Relaxed structures from a DFT study of gaseous GaF(OH); name: fluoro(hydroxo)gallium

They can include metastable forms and fragments. An ion may have rearranged or come apart. Learned potentials proposed many of the starting structures.

The neutral form of GaF(OH) (1 F, 1 Ga, 1 H and 1 O atoms, doublet), relaxed in ωB97X-D3(BJ):
4
pbc="F F F"
Ga -0.386 -0.716 0.182
F 0.969 -1.831 0.355
O 0.079 0.971 -0.223
H -0.663 1.577 -0.314

The cation of GaF(OH) (1 F, 1 Ga, 1 H and 1 O atoms, charge +1, singlet), relaxed in ωB97X-D3(BJ):
4
pbc="F F F"
Ga 0.299 -0.481 0.11
F 0.913 -2.002 0.422
O -0.14 1.125 -0.198
H -1.072 1.358 -0.334

The anion of GaF(OH) (1 F, 1 Ga, 1 H and 1 O atoms, charge -1, singlet), relaxed in ωB97X-D3(BJ):
4
pbc="F F F"
Ga 0.574 -1.002 -0.362
F -0.654 -1.005 1.092
O 0.358 0.854 -0.694
H -0.279 1.154 -0.036
